Relaxed crystal structures

Sr2OTe (P4/nmm), relaxed in r2SCAN:
{"group": "P4/nmm", "origin": 2, "cell": {"a": 4.783, "c": 9.529}, "sites": [["Sr", "2a", 0.75, 0.25, 0], ["Sr", "2c", 0.25, 0.25, 0.3298], ["O", "2c", 0.25, 0.25, 0.0822], ["Te", "2c", 0.25, 0.25, 0.6919]]}

Na6TeO6 (R-3), relaxed in r2SCAN:
{"group": "R-3", "cell": {"a": 8.933, "c": 7.303}, "sites": [["Na", "18f", 0.047, 0.2621, 0.6677], ["Te", "3a", 0, 0, 0], ["O", "18f", 0.0446, 0.1969, 0.1569]]}

Na6TeO6 (P21/c), relaxed in r2SCAN:
{"group": "P2_1/n", "cell": {"a": 5.961, "b": 5.705, "c": 9.899, "beta": 94.23}, "sites": [["Te", "2a", 0, 0, 0], ["O", "4e", 0.7264, 0.1808, 0.9648], ["O", "4e", 0.8851, 0.8792, 0.1706], ["O", "4e", 0.1427, 0.2633, 0.0999], ["Na", "4e", 0.3381, 0.564, 0.2005], ["Na", "4e", 0.1834, 0.4929, 0.9081], ["Na", "4e", 0.5304, 0.0789, 0.1382]]}

Na6TeO6 (P21/c), relaxed in r2SCAN:
{"group": "P2_1/c", "cell": {"a": 6.001, "b": 9.827, "c": 6.243, "beta": 122.37}, "sites": [["Te", "2a", 0, 0, 0], ["O", "4e", 0.1531, 1.0101, 0.3649], ["O", "4e", 0.7389, 0.1382, -0.0535], ["O", "4e", 0.2479, 0.1386, 1.0242], ["Na", "4e", 0.4994, 0.1795, 0.5075], ["Na", "4e", 0.3533, 0.978, 0.7795], ["Na", "4e", 0.0329, 0.1876, 0.5777]]}
